Relaxed crystal structures

Ta2Si (I4/mcm), no spin, relaxed in r2SCAN:
{"group": "I4/mcm", "cell": {"a": 6.167, "c": 5.05}, "sites": [["Ta", "8h", 0.1635, 0.6635, 0], ["Si", "4a", 0, 0, 0.25]]}

TaVSi (Fmmm), no spin, relaxed in r2SCAN:
{"group": "Fmmm", "cell": {"a": 8.384, "b": 8.577, "c": 4.916}, "sites": [["Ta", "8g", 0.1614, 0, 0], ["V", "8h", 0, 0.335, 0], ["Si", "8f", 0.25, 0.25, 0.25]]}
